Relaxed point defects in Zr6Si7Pd16 (R3m)

Each is one defect in a periodic cell, named by the atoms that it adds and removes. Nearby atoms may have rearranged, and its site needn't be the most stable one. Unless it was free, the lattice is the bulk crystal's, which may come from another functional.

One interstitial C atom (CPd32Si14Zr12), relaxed in r2SCAN with the lattice free:
59
Lattice="8.6345 0 -0.0002 -12.9517 -7.4781 0.0022 -21.5865 -12.4668 -14.0798" pbc="T T T"
Si -27.993 -16.19 -14.053
Si -23.72 -16.19 -14.053
Si -17.222 -12.488 -14.054
Pd -25.857 -14.955 -13.065
Pd -31.649 -18.3 -12.942
Pd -28.699 -18.3 -12.942
Pd -21.539 -15.746 -12.944
Zr -25.857 -18.048 -12.689
Zr -23.179 -13.41 -12.691
Zr -19.899 -13.41 -12.691
Pd -27.903 -16.136 -11.438
Pd -23.81 -16.136 -11.438
Pd -17.222 -12.593 -11.437
Si -21.539 -15.005 -10.608
Si -19.338 -11.191 -10.607
Si -15.106 -11.191 -10.607
Pd -25.857 -14.956 -10.478
Si -21.539 -12.464 -10.456
Pd -17.222 -9.969 -10.476
Pd -23.676 -13.696 -9.817
Pd -19.403 -13.696 -9.817
Pd -12.905 -9.996 -9.819
Zr -17.222 -12.054 -8.528
Zr -15.414 -8.926 -8.53
Zr -10.396 -8.926 -8.53
Pd -21.539 -14.198 -8.188
Pd -20.037 -11.595 -8.189
Pd -14.407 -11.595 -8.189
Pd -12.905 -7.478 -7.979
Si -12.905 -9.992 -7.008
Si -10.726 -6.219 -7.01
Si -6.449 -6.219 -7.01
Pd -21.539 -12.461 -6.038
Pd -14.411 -8.345 -5.905
Pd -11.398 -8.345 -5.905
Pd -4.27 -5.737 -5.907
Zr -18.938 -10.959 -5.581
Zr -15.506 -10.959 -5.581
Zr -8.587 -7.986 -5.58
Pd -12.905 -10.096 -4.388
Pd -10.635 -6.163 -4.39
Pd -6.539 -6.163 -4.39
Si -17.222 -9.968 -3.469
Si -15.015 -8.693 -3.531
Si -10.794 -8.693 -3.531
Pd -12.905 -7.475 -3.495
Pd -8.587 -4.982 -3.463
Si -4.27 -5.038 -3.533
Pd -8.587 -7.483 -2.756
Pd -6.421 -3.731 -2.758
Pd -2.119 -3.731 -2.758
Zr -11.214 -6.498 -1.388
Zr -5.961 -6.498 -1.388
Zr 0.047 -1.949 -1.388
Pd -4.27 -4.192 -1.156
Pd -2.796 -1.638 -1.157
Pd 2.89 -1.638 -1.157
Pd -8.587 -4.985 -0.968
C -12.905 -7.475 -0.029
